Relaxed crystal structures

Cs4Au (Cmmm), relaxed in r2SCAN+rVV10:
{"group": "Cmmm", "cell": {"a": 11.463, "b": 13.206, "c": 5.36}, "sites": [["Cs", "4g", 0.2927, 0, 0], ["Cs", "4j", 0, 0.2307, 0.5], ["Au", "2c", 0.5, 0, 0.5]]}

Mn2Pd5Au5 (C2/m), relaxed in r2SCAN+rVV10:
{"group": "C2/m", "cell": {"a": 11.865, "b": 3.977, "c": 8.896, "beta": 116.22}, "sites": [["Mn", "4i", 0.084, 0, 0.7464], ["Pd", "2a", 0, 0, 0], ["Pd", "4i", 0.1647, 0, 0.4985], ["Pd", "4i", 0.2557, 0, 0.2527], ["Au", "2d", 0, 0.5, 0.5], ["Au", "4i", 0.3336, 0, 0.9991], ["Au", "4i", 0.4154, 0, 0.7472]]}

CrAu4 (I4/m), relaxed in r2SCAN+rVV10:
{"group": "I4/m", "cell": {"a": 6.41, "c": 4.081}, "sites": [["Cr", "2a", 0, 0, 0], ["Au", "8h", 0.2028, 0.3969, 0]]}

V6AuSi (Pm-3), relaxed in r2SCAN+rVV10:
{"group": "Pm-3", "cell": {"a": 4.755}, "sites": [["V", "6f", 0.2569, 0, 0.5], ["Au", "1a", 0, 0, 0], ["Si", "1b", 0.5, 0.5, 0.5]]}

TiAuAl (P63/mmc), relaxed in r2SCAN+rVV10:
{"group": "P6_3/mmc", "cell": {"a": 4.395, "c": 5.817}, "sites": [["Ti", "2a", 0, 0, 0], ["Au", "2c", "1/3", "2/3", 0.25], ["Al", "2d", "1/3", "2/3", 0.75]]}

Cr3Au5 (Cmmm), relaxed in r2SCAN+rVV10:
{"group": "Cmmm", "cell": {"a": 7.838, "b": 8.204, "c": 4.068}, "sites": [["Cr", "2a", 0, 0, 0], ["Cr", "4j", 0, 0.25, 0.5], ["Au", "2b", 0.5, 0, 0], ["Au", "4e", 0.25, 0.25, 0], ["Au", "4h", 0.2396, 0, 0.5]]}
